Relaxed point defects in SnZn2SiAs4 (I-42m)

Each is one defect in a periodic cell, named by the atoms that it adds and removes. Nearby atoms may have rearranged, and its site needn't be the most stable one. Unless it was free, the lattice is the bulk crystal's, which may come from another functional.

One interstitial As atom (As25Si6Sn6Zn12, charge +2, atomic moments summing to 0.5 μB), loosely relaxed in r2SCAN+rVV10:
49
Lattice="2.8405 -8.5214 -5.6918 2.8405 8.5214 -5.6918 8.5214 -2.8405 5.6918" pbc="T T T"
Zn 5.655 -2.847 -8.455
As 6.978 -4.383 -7.173
As 4.39 -1.255 -7.178
As 4.327 4.313 -7.244
As 6.902 1.401 -7.109
As 10.049 -1.301 -7.049
Si 5.613 5.602 -5.781
Sn 2.873 -8.456 -5.69
Si 5.65 -5.641 -5.694
Sn 2.86 -2.797 -5.703
Si 5.681 0.004 -5.654
Sn 8.462 -2.904 -5.629
As 6.991 -6.931 -4.246
As 10.091 -4.366 -4.202
As 4.372 -4.341 -4.225
As 6.989 -1.289 -4.182
As 12.647 -1.299 -4.241
As 10.079 1.246 -4.238
As 4.398 1.328 -4.194
As 6.982 4.35 -4.227
As 4.36 6.929 -4.205
Zn 2.834 -5.66 -2.918
Zn 8.522 -5.642 -2.855
Zn 2.829 0.034 -2.858
Zn 5.666 -2.831 -2.838
Zn 11.361 -2.816 -2.837
Zn 8.539 -0.007 -2.836
Zn 5.675 2.85 -2.801
Zn 5.605 -8.3 -2.714
As 9.87 -7.15 -1.531
As 7.22 -4.122 -1.506
As 4.105 -1.535 -1.518
As 9.831 -1.531 -1.492
As 1.549 1.566 -1.498
As 7.286 1.597 -1.527
As 9.957 4.074 -1.433
Sn 5.703 0.059 -0.095
Si 8.652 -8.418 0.001
Sn 5.767 -5.691 -0.003
Si 8.546 -2.848 -0.023
Sn 11.357 -0.025 -0.003
Si 8.549 2.858 0.017
As 7.276 -1.467 1.43
As 9.842 -4.124 1.463
As 9.872 1.556 1.472
As 4.139 -1.587 1.839
Zn 8.561 -5.707 2.758
Zn 8.565 0.046 2.853
Zn 5.952 -2.866 3.011

One interstitial As atom (As25Si6Sn6Zn12, charge -2, atomic moments summing to 0.5 μB), loosely relaxed in r2SCAN+rVV10:
49
Lattice="2.8405 -8.5214 -5.6918 2.8405 8.5214 -5.6918 8.5214 -2.8405 5.6918" pbc="T T T"
Zn 5.643 -2.792 -8.51
Zn 8.436 0.044 -8.502
Zn 5.652 2.85 -8.53
As 4.347 4.42 -7.197
As 6.971 -4.319 -7.144
As 4.324 -1.308 -7.121
As 9.964 -1.297 -7.115
As 6.905 1.307 -7.123
Si 5.748 -5.706 -5.666
Sn 8.494 -2.849 -5.591
Si 5.624 0 -5.647
Sn 2.847 -2.816 -5.482
As 6.97 4.424 -4.256
As 4.419 -4.478 -4.224
As 10.048 -4.409 -4.15
As 6.927 -1.294 -4.152
As 12.647 -1.309 -4.215
As 4.35 1.335 -4.171
As 10.089 1.355 -4.244
As 4.352 7.007 -4.214
As 6.903 -6.888 -4.071
Zn 5.587 -2.908 -2.862
Zn 2.759 0.041 -2.864
Zn 8.528 0.117 -2.905
Zn 5.643 2.932 -2.855
Zn 8.512 -5.659 -2.757
Zn 11.351 -2.839 -2.818
Zn 8.42 5.716 -2.816
As 4.044 -1.54 -1.569
As 7.207 1.646 -1.551
As 7.172 -4.126 -1.488
As 9.811 -1.457 -1.534
As 9.868 -7.121 -1.381
As 1.558 1.602 -1.447
As 9.75 4.129 -1.437
Sn 6.368 -0.696 -0.571
Si 8.327 -2.636 -0.088
Si 8.536 -8.502 -0.007
Sn 5.667 -5.676 -0.024
Si 2.821 -2.785 -0.036
Sn 11.366 0.005 -0.028
Si 8.488 2.809 0.03
As 9.726 -4.011 1.427
As 9.83 1.524 1.488
As 5.897 -0.145 1.852
As 7.794 -2.097 2.1
Zn 8.514 -5.593 2.832
Zn 8.502 0.104 2.899
Sn 8.512 -2.822 5.653

One interstitial Si atom (As24Si7Sn6Zn12, charge +4), relaxed in r2SCAN+rVV10:
49
Lattice="2.8405 -8.5214 -5.6918 2.8405 8.5214 -5.6918 8.5214 -2.8405 5.6918" pbc="T T T"
Zn 8.41 -0.015 -8.526
Zn 5.756 -2.8 -8.355
As 6.946 1.314 -7.162
As 4.43 4.434 -7.224
As 7.044 -4.425 -7.139
As 4.315 -1.283 -7.138
As 9.989 -1.215 -7.15
Sn 2.845 -8.476 -5.662
Si 5.646 -5.653 -5.682
Sn 8.517 -2.81 -5.687
Si 5.702 -0.014 -5.682
Si 11.35 0.019 -5.676
Sn 3.136 2.84 -5.676
Sn 8.516 2.802 -5.706
Si 5.668 5.696 -5.667
As 6.865 -6.96 -4.158
As 4.357 -4.357 -4.227
As 10.002 -4.333 -4.166
As 6.943 -1.357 -4.194
As 12.686 -1.238 -4.209
As 10.1 1.359 -4.195
As 7.092 4.453 -4.242
As 4.31 6.949 -4.21
As 4.457 1.24 -4.123
Zn 11.467 -2.862 -2.976
Zn 8.533 -0.01 -3.037
Zn 5.682 2.967 -2.984
Zn 8.479 -5.701 -2.878
Zn 2.8 0.001 -2.861
Zn 2.869 -5.659 -2.842
Zn 5.653 -2.876 -2.83
Zn 11.349 2.864 -2.802
Zn 8.418 5.729 -2.677
As 4.067 -1.586 -1.552
As 9.761 -7.17 -1.484
As 7.176 -4.198 -1.526
As 1.562 1.518 -1.481
As 9.865 4.238 -1.503
As 7.251 1.511 -1.352
As 9.819 -1.488 -1.335
Sn 11.331 -5.699 0.006
Si 8.484 -3.015 0
Sn 5.377 0.023 -0.026
Si 8.533 0.02 0.017
Si 8.537 3.047 0.013
As 7.192 -1.473 1.348
As 9.833 1.516 1.378
As 9.822 -4.179 1.507
Zn 8.49 -0.002 3.052

One interstitial Si atom (As24Si7Sn6Zn12, charge +2), loosely relaxed in r2SCAN+rVV10:
49
Lattice="2.8405 -8.5214 -5.6918 2.8405 8.5214 -5.6918 8.5214 -2.8405 5.6918" pbc="T T T"
Zn 5.642 -2.866 -8.456
Zn 8.442 0.119 -8.392
As 6.985 -4.384 -7.152
As 4.392 -1.261 -7.174
As 4.339 4.338 -7.205
As 10.054 -1.316 -7.098
As 6.927 1.4 -7.112
Sn 2.891 -8.453 -5.676
Si 5.65 -5.659 -5.686
Sn 2.859 -2.808 -5.702
Si 5.687 0.007 -5.656
Sn 2.838 2.823 -5.685
Sn 8.484 -2.891 -5.631
As 6.985 -6.991 -4.247
As 4.372 -4.35 -4.22
As 10.076 -4.383 -4.185
As 6.997 -1.287 -4.185
As 12.657 -1.299 -4.21
As 4.4 1.325 -4.195
As 10.071 1.281 -4.223
As 6.977 4.386 -4.21
As 4.364 6.936 -4.182
Zn 2.831 -5.645 -2.885
Zn 5.671 -2.834 -2.851
Zn 2.821 0.035 -2.874
Zn 8.509 -5.686 -2.845
Zn 11.354 -2.83 -2.829
Zn 8.549 -0.005 -2.841
Zn 5.668 2.853 -2.808
Zn 8.7 5.627 -2.687
As 7.329 1.641 -1.552
As 9.857 -7.174 -1.508
As 7.216 -4.13 -1.514
As 4.117 -1.519 -1.541
As 9.828 -1.53 -1.481
As 1.544 1.561 -1.501
As 9.972 4.114 -1.419
Sn 5.735 0.097 -0.165
Si 2.8 -2.863 -0.07
Si 8.608 -8.455 0.003
Sn 5.746 -5.661 -0.004
Si 8.533 -2.854 -0.023
Si 8.568 2.87 0.032
As 7.216 -1.482 1.415
As 9.836 -4.128 1.461
As 9.848 1.531 1.494
Si 4.265 -1.477 1.688
Zn 8.565 -5.699 2.788
Zn 8.519 0.016 2.855

One interstitial Si atom (As24Si7Sn6Zn12, charge +3, atomic moments summing to 0.6 μB), relaxed in r2SCAN+rVV10:
49
Lattice="2.8405 -8.5214 -5.6918 2.8405 8.5214 -5.6918 8.5214 -2.8405 5.6918" pbc="T T T"
Zn 8.447 0.006 -8.526
Zn 5.746 -2.794 -8.401
As 7.022 -4.413 -7.165
As 4.319 -1.293 -7.154
As 10.011 -1.232 -7.161
As 6.946 1.309 -7.166
As 4.426 4.429 -7.207
Sn 2.848 -8.474 -5.655
Si 5.653 -5.651 -5.686
Sn 8.519 -2.82 -5.704
Si 5.697 -0.025 -5.689
Si 11.349 0.022 -5.676
Sn 3.106 2.827 -5.665
Sn 8.503 2.804 -5.702
Si 5.665 5.687 -5.658
As 6.889 -6.944 -4.167
As 4.369 -4.354 -4.222
As 10.01 -4.325 -4.173
As 6.962 -1.343 -4.211
As 12.683 -1.237 -4.202
As 10.081 1.347 -4.197
As 7.053 4.417 -4.224
As 4.339 6.975 -4.202
As 4.451 1.215 -4.129
Zn 8.517 0.001 -2.997
Zn 8.492 -5.691 -2.866
Zn 11.445 -2.84 -2.941
Zn 2.792 -0.002 -2.854
Zn 5.674 2.911 -2.94
Zn 2.87 -5.651 -2.841
Zn 5.663 -2.85 -2.84
Zn 11.346 2.853 -2.805
Zn 8.434 5.714 -2.724
As 9.773 -7.178 -1.478
As 7.163 -4.193 -1.521
As 4.059 -1.595 -1.541
As 1.555 1.528 -1.476
As 9.867 4.237 -1.496
As 9.812 -1.514 -1.371
As 7.24 1.543 -1.383
Sn 11.334 -5.696 0.013
Si 8.477 -2.999 -0.001
Sn 5.405 0.017 -0.031
Si 8.532 0.025 0.016
Si 8.536 3.04 0.015
As 7.194 -1.489 1.388
As 9.837 1.539 1.411
As 9.813 -4.176 1.504
Zn 8.509 0.02 3.017

One interstitial Si atom (As24Si7Sn6Zn12, charge +1, atomic moments summing to 0.5 μB), loosely relaxed in r2SCAN+rVV10:
49
Lattice="2.8405 -8.5214 -5.6918 2.8405 8.5214 -5.6918 8.5214 -2.8405 5.6918" pbc="T T T"
Zn 5.669 -2.836 -8.476
Zn 8.454 0.176 -8.417
As 6.984 -4.373 -7.171
As 4.388 -1.263 -7.177
As 4.351 4.35 -7.204
As 10.054 -1.312 -7.107
As 6.924 1.399 -7.122
Sn 2.871 -8.455 -5.653
Si 5.652 -5.64 -5.7
Sn 2.854 -2.814 -5.706
Si 5.691 0.01 -5.667
Sn 2.842 2.826 -5.696
Si 5.649 5.655 -5.738
Sn 8.49 -2.885 -5.643
As 6.977 -6.943 -4.249
As 10.086 -4.381 -4.199
As 4.369 -4.349 -4.224
As 6.99 -1.291 -4.189
As 12.636 -1.28 -4.227
As 10.093 1.241 -4.226
As 4.403 1.326 -4.201
As 6.975 4.404 -4.195
As 4.404 6.952 -4.178
Zn 8.511 -5.663 -2.851
Zn 2.822 -5.647 -2.891
Zn 2.821 0.042 -2.871
Zn 5.671 -2.84 -2.841
Zn 11.36 -2.821 -2.841
Zn 8.539 -0.003 -2.835
Zn 5.681 2.851 -2.804
As 9.857 -7.176 -1.524
As 7.212 -4.138 -1.497
As 4.103 -1.531 -1.539
As 9.83 -1.535 -1.489
As 1.541 1.569 -1.499
As 7.284 1.593 -1.514
As 9.955 4.1 -1.442
Sn 5.685 0.029 -0.082
Si 8.611 -8.456 -0.006
Sn 5.748 -5.685 0.049
Si 8.546 -2.858 -0.025
Si 8.56 2.866 0.008
As 7.262 -1.501 1.432
As 9.841 -4.134 1.462
As 9.866 1.558 1.475
Si 4.18 -1.537 1.756
Zn 8.561 -5.709 2.78
Zn 8.55 0.033 2.833
Zn 5.888 -2.888 2.974

One interstitial Sn atom (As24Si6Sn7Zn12, charge +4), relaxed in r2SCAN+rVV10:
49
Lattice="2.8405 -8.5214 -5.6918 2.8405 8.5214 -5.6918 8.5214 -2.8405 5.6918" pbc="T T T"
Zn 8.422 -0.014 -8.523
Zn 5.803 -2.709 -8.273
As 6.949 1.311 -7.161
As 4.433 4.435 -7.241
As 7.041 -4.38 -7.108
As 4.321 -1.248 -7.1
As 9.974 -1.232 -7.131
Sn 2.862 -8.474 -5.677
Si 5.648 -5.654 -5.695
Si 5.711 0.007 -5.654
Si 11.349 0.006 -5.676
Sn 3.146 2.845 -5.686
Sn 8.52 2.79 -5.706
Si 5.664 5.697 -5.683
Sn 8.518 -2.802 -5.635
As 7.072 4.442 -4.264
As 6.866 -6.973 -4.178
As 4.356 -4.367 -4.244
As 10.022 -4.344 -4.153
As 6.946 -1.334 -4.166
As 12.709 -1.239 -4.224
As 10.093 1.337 -4.191
As 4.327 6.962 -4.218
As 4.456 1.265 -4.115
Zn 11.51 -2.877 -2.999
Zn 8.514 0.018 -2.977
Zn 5.632 3.022 -2.981
Zn 8.481 -5.723 -2.899
Zn 5.652 -2.885 -2.852
Zn 2.798 -0.004 -2.895
Zn 2.88 -5.659 -2.845
Zn 11.35 2.854 -2.823
Zn 8.357 5.668 -2.63
As 7.165 -4.226 -1.556
As 4.05 -1.602 -1.588
As 9.756 -7.184 -1.493
As 1.575 1.514 -1.503
As 9.881 4.234 -1.511
As 9.881 -1.594 -1.423
As 7.18 1.637 -1.449
Sn 5.351 0.011 -0.066
Sn 11.332 -5.705 -0.008
Si 8.468 -3.049 -0.026
Si 8.564 3.063 0.017
Sn 8.523 0.027 0.1
As 7.048 -1.641 1.406
As 9.817 -4.189 1.488
As 9.977 1.67 1.477
Zn 8.483 -0.019 3.055

One interstitial Sn atom (As24Si6Sn7Zn12, charge +2), loosely relaxed in r2SCAN+rVV10:
49
Lattice="2.8405 -8.5214 -5.6918 2.8405 8.5214 -5.6918 8.5214 -2.8405 5.6918" pbc="T T T"
Zn 5.636 -2.861 -8.442
Zn 8.405 0.133 -8.32
As 4.267 4.265 -7.25
As 7.007 -4.354 -7.141
As 4.382 -1.275 -7.146
As 6.875 1.404 -7.092
As 10.051 -1.312 -7.044
Si 5.527 5.561 -5.801
Sn 2.901 -8.428 -5.678
Si 5.674 -5.635 -5.686
Sn 2.852 -2.822 -5.685
Sn 8.494 -2.877 -5.59
Si 5.662 0 -5.628
As 7.03 -6.955 -4.269
As 4.378 -4.355 -4.206
As 10.094 -4.381 -4.167
As 6.982 -1.281 -4.156
As 12.657 -1.315 -4.205
As 4.371 1.303 -4.16
As 10.065 1.282 -4.236
As 6.946 4.324 -4.243
As 4.301 6.932 -4.197
Zn 2.826 -5.664 -2.91
Zn 8.578 -0.02 -2.855
Zn 8.537 -5.686 -2.825
Zn 5.67 -2.842 -2.828
Zn 11.369 -2.834 -2.811
Zn 2.799 0.014 -2.838
Zn 5.646 2.85 -2.809
Zn 8.675 5.59 -2.639
As 7.466 1.767 -1.64
As 9.855 -7.192 -1.488
As 7.21 -4.15 -1.507
As 4.091 -1.552 -1.523
As 9.82 -1.554 -1.478
As 1.559 1.584 -1.491
As 10.02 4.129 -1.41
Sn 5.883 0.224 -0.327
Si 8.599 -8.474 0.02
Sn 5.719 -5.686 -0.012
Si 8.528 -2.869 -0.022
Sn 11.325 -0.051 0.031
Si 8.623 2.915 0.054
As 7.248 -1.465 1.399
As 9.828 -4.138 1.471
Sn 4.314 -1.373 1.496
As 9.85 1.532 1.511
Zn 8.541 -5.706 2.768
Zn 8.52 0.02 2.862

One interstitial Sn atom (As24Si6Sn7Zn12, charge +3, atomic moments summing to 0.6 μB), relaxed in r2SCAN+rVV10:
49
Lattice="2.8405 -8.5214 -5.6918 2.8405 8.5214 -5.6918 8.5214 -2.8405 5.6918" pbc="T T T"
Zn 8.468 0.028 -8.525
Zn 5.827 -2.704 -8.342
As 6.947 1.307 -7.162
As 4.433 4.436 -7.222
As 7.023 -4.375 -7.134
As 4.343 -1.28 -7.124
As 9.993 -1.236 -7.139
Sn 2.867 -8.466 -5.672
Si 5.652 -5.642 -5.695
Sn 8.518 -2.81 -5.658
Si 5.704 -0.011 -5.667
Si 11.353 0.012 -5.674
Sn 3.121 2.829 -5.682
Sn 8.502 2.794 -5.696
Si 5.667 5.695 -5.674
As 6.896 -6.935 -4.184
As 4.363 -4.355 -4.235
As 10.027 -4.335 -4.165
As 6.956 -1.33 -4.186
As 12.704 -1.241 -4.212
As 10.078 1.329 -4.192
As 7.025 4.407 -4.239
As 4.375 7.007 -4.216
As 4.435 1.222 -4.129
Zn 11.507 -2.881 -2.969
Zn 8.516 0 -2.96
Zn 5.596 2.963 -2.966
Zn 8.493 -5.694 -2.874
Zn 5.654 -2.857 -2.852
Zn 2.779 -0.007 -2.873
Zn 2.88 -5.651 -2.841
Zn 11.347 2.846 -2.822
Zn 8.356 5.641 -2.652
As 4.046 -1.599 -1.568
As 9.767 -7.187 -1.489
As 7.143 -4.214 -1.538
As 9.878 -1.64 -1.468
As 1.565 1.537 -1.496
As 7.166 1.66 -1.481
As 9.882 4.225 -1.491
Sn 5.38 0.015 -0.058
Sn 11.334 -5.699 -0.004
Si 8.456 -3.032 -0.017
Si 8.556 3.046 0.024
Sn 8.525 0.02 0.065
As 9.808 -4.187 1.487
As 7.061 -1.643 1.459
As 9.962 1.672 1.514
Zn 8.502 0.012 3.008

One interstitial Sn atom (As24Si6Sn7Zn12, charge +1, atomic moments summing to 0.6 μB), loosely relaxed in r2SCAN+rVV10:
49
Lattice="2.8405 -8.5214 -5.6918 2.8405 8.5214 -5.6918 8.5214 -2.8405 5.6918" pbc="T T T"
Zn 5.646 -2.848 -8.439
Zn 8.456 0.122 -8.361
As 4.199 4.202 -7.247
As 7.014 -4.324 -7.109
As 4.377 -1.278 -7.125
As 10.056 -1.31 -7.074
As 6.889 1.357 -7.108
Si 5.454 5.499 -5.812
Sn 2.943 -8.417 -5.685
Si 5.68 -5.612 -5.657
Sn 2.842 -2.829 -5.659
Sn 8.532 2.818 -5.688
Sn 8.524 -2.845 -5.577
Si 5.668 -0.006 -5.614
As 7.011 -6.937 -4.268
As 4.369 -4.364 -4.188
As 10.098 -4.384 -4.157
As 12.668 -1.324 -4.215
As 10.069 1.268 -4.232
As 6.922 4.34 -4.249
As 4.319 6.925 -4.203
As 6.963 -1.298 -4.121
As 4.377 1.295 -4.134
Zn 2.82 -5.684 -2.89
Zn 8.523 -5.693 -2.825
Zn 5.641 -2.86 -2.782
Zn 11.375 -2.833 -2.809
Zn 2.801 0.01 -2.809
Zn 8.571 -0.023 -2.833
Zn 5.64 2.872 -2.783
Zn 8.683 5.645 -2.675
As 7.579 1.888 -1.707
As 9.851 -7.195 -1.483
As 7.2 -4.167 -1.485
As 3.974 -1.656 -1.514
As 9.799 -1.585 -1.466
As 1.589 1.622 -1.486
As 10.025 4.185 -1.418
Sn 5.949 0.293 -0.438
Si 8.594 -8.49 0.014
Si 8.517 -2.897 0.002
Sn 11.292 -0.092 0.053
Si 8.66 2.956 0.052
Sn 4.36 -1.345 1.318
As 7.271 -1.478 1.392
As 9.824 -4.137 1.49
As 9.849 1.54 1.519
Zn 8.52 -5.701 2.786
Zn 8.515 0.016 2.865

As in place of one Zn atom (As25Si6Sn6Zn11, charge +3), relaxed in r2SCAN+rVV10:
48
Lattice="2.8405 -8.5214 -5.6918 2.8405 8.5214 -5.6918 8.5214 -2.8405 5.6918" pbc="T T T"
Zn 5.683 -2.865 -8.528
As 6.963 -4.376 -7.153
As 4.374 -1.341 -7.177
As 10.055 -1.32 -7.167
As 7.034 1.257 -7.178
As 4.325 4.386 -7.173
Si 5.709 -5.747 -5.698
Sn 8.516 -2.856 -5.693
Si 5.594 -0.017 -5.667
As 7.04 -6.966 -4.203
As 4.423 -4.313 -4.215
As 10.101 -4.334 -4.223
As 12.629 -1.376 -4.234
As 6.971 -1.304 -4.246
As 4.362 1.31 -4.184
As 9.998 1.27 -4.224
As 6.997 4.358 -4.181
As 4.389 6.915 -4.22
Zn 5.745 -8.559 -2.955
As 2.837 -5.683 -2.857
Zn 8.561 -5.636 -2.851
Zn 2.82 0.004 -2.831
Zn 8.456 -0.006 -2.822
Zn 5.665 2.841 -2.818
Zn 11.335 -2.859 -2.733
Zn 5.703 -2.787 -2.749
As 9.832 -7.219 -1.52
As 7.247 -4.134 -1.496
As 4.149 -1.491 -1.474
As 9.78 -1.53 -1.494
As 1.523 1.549 -1.493
As 7.211 1.558 -1.482
As 9.851 4.122 -1.491
Si 8.496 -8.462 -0.035
Sn 11.283 -5.657 -0.029
Sn 5.714 -5.618 0.013
Si 2.938 -2.839 0.013
Si 8.504 -2.822 0.019
Sn 0.076 -0.065 -0.049
Sn 11.302 -0.071 0.034
Sn 5.716 0.008 0.01
Si 8.534 2.841 -0.002
As 9.824 -4.121 1.481
As 7.215 -1.533 1.497
As 9.842 1.548 1.475
Zn 8.482 -5.677 2.733
Zn 8.533 0.006 2.815
Zn 5.705 -2.843 2.859

Zn in place of one As atom (As23Si6Sn6Zn13, charge +1), relaxed in r2SCAN+rVV10:
48
Lattice="2.8405 -8.5214 -5.6918 2.8405 8.5214 -5.6918 8.5214 -2.8405 5.6918" pbc="T T T"
Zn 5.629 -2.889 -8.513
As 6.986 -4.409 -7.223
As 4.248 -1.424 -7.197
As 9.971 -1.279 -7.113
As 4.434 4.334 -7.103
Zn 7.002 1.292 -6.919
Si 5.544 -0.135 -5.755
Si 5.686 -5.688 -5.724
Sn 8.456 -2.883 -5.679
Si 11.333 0.014 -5.657
Sn 2.835 2.812 -5.671
As 7.034 -6.925 -4.228
As 10.058 -4.379 -4.242
As 4.455 -4.345 -4.217
As 12.633 -1.357 -4.202
As 6.951 -1.296 -4.231
As 4.384 1.268 -4.224
As 10.064 1.356 -4.207
As 7.056 4.371 -4.215
As 4.32 6.944 -4.198
Zn 5.848 -8.632 -3.086
Zn 2.734 -5.512 -3.066
Zn 8.513 0.028 -2.885
Zn 5.706 2.834 -2.905
Zn 8.57 -5.653 -2.815
Zn 11.306 -2.865 -2.816
Zn 5.713 -2.805 -2.784
Zn 2.852 -0.004 -2.829
Zn 11.401 2.82 -2.813
Zn 8.499 5.716 -2.811
As 9.796 -7.26 -1.469
As 7.325 -4.053 -1.494
As 4.15 -1.523 -1.457
As 9.821 -1.496 -1.495
As 1.529 1.53 -1.489
As 7.212 1.546 -1.51
As 9.836 4.149 -1.485
Sn 5.79 -5.593 -0.116
Sn 11.289 -5.735 0.027
Si 2.889 -2.842 0.041
Si 8.565 -2.794 0.034
Sn 5.72 -0.001 -0.007
Si 8.523 2.834 -0.016
As 9.834 -4.14 1.512
As 7.218 -1.532 1.508
As 9.813 1.518 1.465
Zn 8.513 0.003 2.857
Sn 8.522 -2.844 5.677

Zn in place of one As atom (As23Si6Sn6Zn13, charge +3), relaxed in r2SCAN+rVV10:
48
Lattice="2.8405 -8.5214 -5.6918 2.8405 8.5214 -5.6918 8.5214 -2.8405 5.6918" pbc="T T T"
Zn 5.644 -2.922 -8.561
As 4.315 -1.377 -7.274
As 6.956 -4.427 -7.229
As 9.941 -1.287 -7.151
As 4.403 4.289 -7.125
Zn 6.951 1.299 -6.984
Si 5.661 -5.699 -5.729
Sn 8.473 -2.933 -5.718
Si 5.69 5.666 -5.686
Si 5.496 -0.206 -5.632
As 4.435 -4.318 -4.253
As 7.004 -1.326 -4.254
As 6.998 -6.928 -4.223
As 10.061 -4.391 -4.243
As 12.618 -1.345 -4.235
As 4.322 1.245 -4.247
As 10.021 1.318 -4.243
As 6.965 4.315 -4.222
As 4.301 6.932 -4.229
Zn 5.805 -8.639 -3.105
Zn 2.712 -5.504 -3.111
Zn 11.308 -2.849 -2.853
Zn 5.655 2.781 -2.851
Zn 8.555 -5.668 -2.848
Zn 5.687 -2.831 -2.787
Zn 2.791 -0.047 -2.765
Zn 8.499 0.008 -2.84
Zn 11.395 2.825 -2.813
Zn 8.478 5.682 -2.815
As 9.797 -7.256 -1.521
As 7.289 -4.098 -1.52
As 9.784 -1.553 -1.51
As 4.149 -1.545 -1.467
As 1.496 1.529 -1.488
As 7.185 1.511 -1.494
As 9.803 4.119 -1.5
Si 8.494 -8.514 -0.021
Sn 11.313 -5.715 -0.047
Sn 5.785 -5.561 -0.024
Si 8.527 -2.813 0.041
Sn 11.303 -0.054 -0.015
Sn 5.679 -0.011 0.007
Si 8.503 2.805 -0.02
Sn 11.33 5.657 -0.038
As 9.84 -4.17 1.46
As 7.168 -1.561 1.5
As 9.792 1.486 1.454
Zn 8.498 -0.025 2.832

Zn in place of one As atom (As23Si6Sn6Zn13, charge -1), relaxed in r2SCAN+rVV10:
48
Lattice="2.8405 -8.5214 -5.6918 2.8405 8.5214 -5.6918 8.5214 -2.8405 5.6918" pbc="T T T"
Zn 5.658 -2.797 -8.504
As 7.003 -4.355 -7.219
As 9.87 -1.173 -7.218
As 4.518 4.211 -7.199
As 4.343 -1.312 -7.124
Zn 6.93 1.221 -7.112
Si 5.701 -5.647 -5.736
Sn 8.48 -2.815 -5.682
Si 11.297 0.018 -5.696
Sn 2.882 2.807 -5.667
Sn 8.483 2.76 -5.745
Si 5.711 5.619 -5.677
Si 5.666 -0.033 -5.62
As 7.051 -6.916 -4.272
As 4.418 -4.34 -4.257
As 12.62 -1.33 -4.264
As 4.347 6.958 -4.264
As 10.072 -4.344 -4.229
As 10.088 1.317 -4.183
As 7.04 4.391 -4.199
As 6.963 -1.348 -4.128
As 4.357 1.27 -4.131
Zn 5.564 -8.365 -3.099
Zn 2.987 -5.827 -3.066
Zn 8.553 -0.007 -2.852
Zn 5.706 2.858 -2.879
Zn 8.541 -5.621 -2.814
Zn 5.708 -2.887 -2.76
Zn 11.367 -2.834 -2.805
Zn 2.818 -0.016 -2.787
Zn 11.441 2.755 -2.797
Zn 8.445 5.77 -2.806
As 9.798 -7.236 -1.489
As 4.147 -1.557 -1.463
As 1.518 1.546 -1.475
As 7.238 1.549 -1.51
As 9.823 4.142 -1.542
As 7.238 -4.151 -1.398
As 9.829 -1.532 -1.439
Sn 11.328 -5.697 -0.017
Si 8.53 -2.844 0.047
Sn 5.712 0.002 -0.028
Si 8.532 2.859 -0.013
Sn 11.331 5.663 -0.026
As 9.835 -4.169 1.519
As 7.215 -1.518 1.508
As 9.855 1.561 1.464
Zn 8.536 0.031 2.836

Zn in place of one As atom (As23Si6Sn6Zn13, charge +2, atomic moments summing to 0.6 μB), relaxed in r2SCAN+rVV10:
48
Lattice="2.8405 -8.5214 -5.6918 2.8405 8.5214 -5.6918 8.5214 -2.8405 5.6918" pbc="T T T"
Zn 5.622 -2.908 -8.537
As 6.962 -4.422 -7.232
As 4.267 -1.404 -7.236
As 9.947 -1.293 -7.137
As 4.409 4.298 -7.123
Zn 6.975 1.288 -6.945
Si 5.663 -5.702 -5.739
Sn 8.457 -2.917 -5.701
Si 5.519 -0.169 -5.7
Si 11.324 0.005 -5.694
Si 5.697 5.663 -5.676
As 4.433 -4.339 -4.252
As 6.996 -6.939 -4.234
As 10.05 -4.396 -4.245
As 12.612 -1.359 -4.228
As 6.968 -1.321 -4.248
As 4.345 1.248 -4.237
As 10.029 1.325 -4.23
As 6.998 4.333 -4.223
As 4.298 6.927 -4.219
Zn 5.81 -8.646 -3.094
Zn 2.713 -5.514 -3.104
Zn 8.495 0.006 -2.861
Zn 5.672 2.796 -2.875
Zn 8.543 -5.673 -2.843
Zn 11.295 -2.862 -2.84
Zn 5.686 -2.829 -2.801
Zn 2.809 -0.039 -2.809
Zn 11.388 2.81 -2.824
Zn 8.48 5.692 -2.822
As 9.785 -7.267 -1.508
As 7.294 -4.082 -1.519
As 4.137 -1.547 -1.472
As 9.794 -1.532 -1.503
As 1.502 1.517 -1.499
As 7.19 1.518 -1.502
As 9.809 4.124 -1.502
Sn 5.78 -5.582 -0.075
Sn 11.288 -5.735 -0.023
Si 8.532 -2.814 0.028
Sn 11.322 -0.05 0.002
Sn 5.684 -0.015 -0.007
Si 8.504 2.812 -0.022
Sn 11.336 5.658 -0.034
As 9.825 -4.167 1.473
As 7.182 -1.553 1.493
As 9.794 1.496 1.456
Zn 8.496 -0.021 2.834

Zn in place of one Sn atom (As24Si6Sn5Zn13, charge -2), relaxed in r2SCAN+rVV10:
48
Lattice="2.8405 -8.5214 -5.6918 2.8405 8.5214 -5.6918 8.5214 -2.8405 5.6918" pbc="T T T"
Zn 5.729 -2.814 -8.592
Zn 8.491 -0.059 -8.589
Zn 5.625 2.817 -8.582
As 6.968 -4.38 -7.183
As 4.376 -1.307 -7.202
As 10.066 -1.29 -7.191
As 6.984 1.301 -7.208
As 4.386 4.38 -7.185
Si 5.644 -5.72 -5.735
Sn 8.535 -2.851 -5.721
Zn 14.196 -2.85 -5.684
Si 5.682 0.001 -5.71
Si 11.393 -0.033 -5.655
Sn 8.511 2.824 -5.694
Si 5.646 5.708 -5.655
As 12.745 -1.371 -4.319
As 4.303 7.052 -4.318
As 6.974 -6.985 -4.217
As 4.381 -4.387 -4.219
As 10.071 -4.38 -4.218
As 6.993 -1.308 -4.225
As 4.371 1.295 -4.218
As 10.076 1.311 -4.211
As 6.994 4.386 -4.212
Zn 8.523 -5.681 -2.854
Zn 11.403 -2.793 -2.906
Zn 5.67 -2.836 -2.847
Zn 8.529 0.005 -2.844
Zn 2.803 0.052 -2.796
Zn 5.68 2.842 -2.849
Zn 11.321 2.873 -2.794
Zn 8.556 5.632 -2.792
As 9.821 -7.222 -1.486
As 7.214 -4.145 -1.484
As 4.128 -1.538 -1.485
As 9.837 -1.549 -1.491
As 7.217 1.535 -1.479
As 1.449 1.456 -1.386
As 9.905 4.218 -1.387
Sn 11.364 -5.684 -0.01
Si 8.525 -2.838 0.013
Sn 5.676 -0.01 0.002
Sn 11.361 0.011 -0.008
Si 8.563 2.872 -0.035
As 9.834 -4.146 1.491
As 7.221 -1.538 1.498
As 9.816 1.534 1.482
Zn 8.569 -0.025 2.894
